Relaxed structures: Ibam SiS2(010) on Pm-3m KZnF3(100)

1 cell of SiS2(010) on 2 of KZnF3(100), with [100] along [011]; the film is strained by +3.3% and +2.3% in the plane and −3.6% along its normal. The learned potential PET-MAD placed the film on the substrate, for up to three pairs of terminations. DFT then relaxed up to 6 Å on each side of the interface, with the rest of the substrate held and the rest of the film rigid, and the same atoms of each slab alone.

The interface (30 F, 10 K, 16 S, 8 Si and 10 Zn atoms), relaxed in r2SCAN+rVV10:
74
Lattice="4.0344 4.0344 0 -4.0344 4.0344 0 0 0 50.4" pbc="T T F"
F 2.012 2.016 6.782
F 2.012 6.05 6.782
K -0.003 4.032 6.951
K 4.032 4.032 6.951
F -0.003 2.014 8.819
Zn 2.014 2.017 8.775
F -2.021 4.034 8.819
F 2.014 4.034 8.819
F -0.003 6.049 8.819
Zn 2.014 6.051 8.775
F 2.016 2.016 10.805
K -0.002 4.03 10.841
F 2.016 6.05 10.805
K -0.002 8.065 10.841
Zn -2.017 2.017 12.821
F 0 2.017 12.821
Zn 2.017 2.017 12.821
F -2.017 4.034 12.821
F 2.017 4.034 12.821
F 0 6.052 12.821
K 0 0 14.838
F -2.017 2.017 14.838
F 2.017 2.017 14.838
K 0 4.034 14.838
Zn -2.017 2.017 16.855
F 0 2.017 16.855
Zn 2.017 2.017 16.855
F -2.017 4.034 16.855
F 2.017 4.034 16.855
F 0 6.052 16.855
K 0 0 18.872
F -2.017 2.017 18.872
F 2.017 2.017 18.872
K 0 4.034 18.872
Zn -2.014 2.02 20.885
F 0.001 2.019 20.871
Zn 2.017 2.016 20.885
F -2.017 4.035 20.871
F 2.019 4.035 20.904
F 0.001 6.051 20.904
F -1.979 2.054 22.897
K -4.032 4.036 22.947
K 0.003 4.035 22.947
F -2.051 6.017 22.897
Zn -2.013 2.02 24.883
F 2.02 4.036 24.866
Zn -2.015 6.052 24.883
F 0.003 6.053 24.867
F 0.003 2.019 24.995
F -2.014 4.036 24.995
S 2.164 2.164 27.538
S 1.886 5.92 27.537
Si 2.025 4.042 28.573
Si 0.008 6.059 28.573
S 3.857 3.857 29.67
S 0.194 4.229 29.671
S -1.83 2.205 32.079
S -2.187 5.88 32.08
Si 0.009 2.026 33.17
Si -2.011 4.041 33.172
S 0.185 0.188 34.261
S -0.176 3.86 34.268
S 2.204 2.205 36.657
S 1.847 5.88 36.657
Si 2.024 4.041 37.75
Si 0.009 6.06 37.748
S 3.859 3.86 38.845
S 0.185 4.222 38.839
S 1.83 1.831 41.323
S -1.821 2.214 41.319
Si 0.002 2.019 42.432
Si -2.015 4.037 42.433
S 0.201 0.202 43.555
S -0.204 3.831 43.567

The strained slab of Ibam SiS2(010) alone (16 S and 8 Si atoms), relaxed in r2SCAN+rVV10:
24
Lattice="4.0344 4.0344 0 -4.0344 4.0344 0 0 0 30.24" pbc="T T F"
S 2.22 2.222 7.024
S 1.815 5.852 7.013
Si 2.023 4.04 8.147
Si 0.004 6.057 8.146
S 3.851 3.85 9.257
S 0.199 4.234 9.262
S -1.831 2.205 11.739
S -2.187 5.88 11.74
Si 0.008 2.026 12.831
Si -2.011 4.042 12.833
S 0.184 0.188 13.922
S -0.176 3.861 13.928
S 2.204 2.205 16.317
S 1.847 5.88 16.318
Si 2.024 4.042 17.41
Si 0.008 6.06 17.409
S 3.859 3.861 18.506
S 0.184 4.222 18.5
S 1.829 1.831 20.984
S -1.821 2.214 20.979
Si 0.002 2.019 22.093
Si -2.015 4.037 22.093
S 0.201 0.202 23.215
S -0.204 3.831 23.227

The interface (30 F, 10 K, 16 S, 8 Si and 10 Zn atoms), relaxed in r2SCAN+rVV10:
74
Lattice="4.0344 4.0344 0 -4.0344 4.0344 0 0 0 50.4" pbc="T T F"
F -0.006 2.02 6.611
F -2.027 4.033 6.609
F 2.008 4.033 6.609
F -0.006 6.055 6.611
Zn 2.01 2.018 6.677
Zn 2.01 6.052 6.677
K -0.005 4.034 8.596
K 4.029 4.034 8.596
F 2.013 2.017 8.664
F 2.013 6.051 8.664
F -0.004 2.017 10.674
Zn 2.013 2.019 10.678
F -2.022 4.036 10.675
F 2.012 4.036 10.675
F -0.004 6.051 10.674
Zn 2.013 6.053 10.678
K 0 0 12.689
F -2.017 2.017 12.689
F 2.017 2.017 12.689
K 0 4.034 12.689
Zn -2.017 2.017 14.706
F 0 2.017 14.706
Zn 2.017 2.017 14.706
F -2.017 4.034 14.706
F 2.017 4.034 14.706
F 0 6.052 14.706
K 0 0 16.723
F -2.017 2.017 16.723
F 2.017 2.017 16.723
K 0 4.034 16.723
Zn -2.017 2.017 18.74
F 0 2.017 18.74
Zn 2.017 2.017 18.74
F -2.017 4.034 18.74
F 2.017 4.034 18.74
F 0 6.052 18.74
K 0.002 0.002 20.729
K 0.003 4.036 20.729
F -2.016 2.018 20.755
F -2.014 6.054 20.754
F 0.004 2.022 22.732
F -2.013 4.037 22.734
F 2.022 4.039 22.736
F 0.006 6.06 22.736
Zn -2.012 2.022 22.791
Zn 2.021 2.021 22.786
K 0.005 0.013 24.607
K 0.005 4.051 24.592
F -2.004 2.017 24.781
F -2.014 6.045 24.768
S 0.363 2.518 27.643
S -0.017 6.149 27.61
Si 2.202 2.328 28.732
Si 0.184 4.343 28.757
S 2.031 4.166 29.834
S -1.647 4.542 29.86
S 0.015 2.159 32.264
S 0.372 6.553 32.263
Si 0.192 0.321 33.356
Si -1.823 2.34 33.355
S 2.387 4.536 34.446
S -2.008 4.174 34.452
S 0.372 2.519 36.841
S 0.015 6.194 36.842
Si 2.211 2.34 37.932
Si 0.192 4.355 37.934
S 2.027 4.174 39.03
S -1.647 4.536 39.023
S -0.002 2.144 41.508
S 0.381 6.562 41.503
Si 0.188 0.317 42.617
Si -1.83 2.333 42.616
S 2.403 4.55 43.739
S -2.036 4.144 43.751
